Relaxed crystal structures

SrAgTeCl (P4/nmm), relaxed in r2SCAN+rVV10:
{"group": "P4/nmm", "origin": 2, "cell": {"a": 4.617, "c": 9.871}, "sites": [["Ag", "2a", 0.75, 0.25, 0], ["Sr", "2c", 0.25, 0.25, 0.3173], ["Te", "2c", 0.25, 0.25, 0.8215], ["Cl", "2b", 0.75, 0.25, 0.5]]}

AgBiOS (Pcca), relaxed in r2SCAN+rVV10:
{"group": "Pcca", "cell": {"a": 5.481, "b": 9.353, "c": 5.555}, "sites": [["Ag", "4d", 0.25, 0, 0.1219], ["Bi", "4c", 0, 0.3658, 0.25], ["O", "4e", 0.25, 0.5, 0.0015], ["S", "4c", 0, 0.7931, 0.25]]}

AgBiOSe (P4/nmm), relaxed in r2SCAN+rVV10:
{"group": "P4/nmm", "origin": 2, "cell": {"a": 3.976, "c": 9.487}, "sites": [["Ag", "2a", 0.75, 0.25, 0], ["Bi", "2c", 0.25, 0.25, 0.3704], ["O", "2b", 0.75, 0.25, 0.5], ["Se", "2c", 0.25, 0.25, 0.7974]]}

AgPbTeF (P4/nmm), relaxed in r2SCAN+rVV10:
{"group": "P4/nmm", "origin": 2, "cell": {"a": 4.248, "c": 9.832}, "sites": [["Ag", "2a", 0.75, 0.25, 0], ["Pb", "2c", 0.25, 0.25, 0.3548], ["Te", "2c", 0.25, 0.25, 0.7997], ["F", "2b", 0.75, 0.25, 0.5]]}

LuAgOSe (P4/nmm), relaxed in r2SCAN+rVV10:
{"group": "P4/nmm", "origin": 2, "cell": {"a": 3.858, "c": 9.345}, "sites": [["Ag", "2a", 0.75, 0.25, 0], ["Lu", "2c", 0.25, 0.25, 0.3861], ["O", "2b", 0.75, 0.25, 0.5], ["Se", "2c", 0.25, 0.25, 0.7859]]}

LuAgOSe (Ibca), relaxed in r2SCAN+rVV10:
{"group": "Ibca", "cell": {"a": 5.468, "b": 5.357, "c": 19.105}, "sites": [["Ag", "8c", 0.1386, 0, 0.25], ["Lu", "8e", 0, 0.25, 0.0565], ["O", "8d", 0.25, 0.4993, 0], ["Se", "8e", 0, 0.25, 0.3598]]}

LuAgOTe (P4/nmm), relaxed in r2SCAN+rVV10:
{"group": "P4/nmm", "origin": 2, "cell": {"a": 3.954, "c": 9.926}, "sites": [["Ag", "2a", 0.75, 0.25, 0], ["Lu", "2c", 0.25, 0.25, 0.3968], ["O", "2b", 0.75, 0.25, 0.5], ["Te", "2c", 0.25, 0.25, 0.7855]]}

LuAgOSe (R-3m), relaxed in r2SCAN+rVV10:
{"group": "R-3m", "cell": {"a": 3.878, "c": 32.571}, "sites": [["Lu", "6c", 0, 0, 0.3746], ["Ag", "6c", 0, 0, 0.1912], ["Se", "6c", 0, 0, 0.0985], ["O", "6c", 0, 0, 0.3079]]}

LuAgOSe (Pmn21), relaxed in r2SCAN+rVV10:
{"group": "Pmn2_1", "cell": {"a": 3.827, "b": 9.554, "c": 3.827}, "sites": [["Ag", "2a", 0, 0.0394, 0.947], ["Lu", "2a", 0, 0.3876, 0.2167], ["Se", "2a", 0, 0.7839, 0.2213], ["O", "2a", 0, 0.4993, 0.7174]]}

AgPbSeF (R-3m), relaxed in r2SCAN+rVV10:
{"group": "R-3m", "cell": {"a": 4.284, "c": 32.482}, "sites": [["Pb", "6c", 0, 0, 0.385], ["Ag", "6c", 0, 0, 0.1912], ["Se", "6c", 0, 0, 0.1065], ["F", "6c", 0, 0, 0.3069]]}

AgPbSeF (Cmme), relaxed in r2SCAN+rVV10:
{"group": "Cmme", "cell": {"a": 5.806, "b": 5.844, "c": 9.769}, "sites": [["Ag", "4c", 0, 0, 0], ["Pb", "4g", 0, 0.25, 0.3484], ["Se", "4g", 0, 0.25, 0.7888], ["F", "4b", 0.25, 0, 0.5]]}
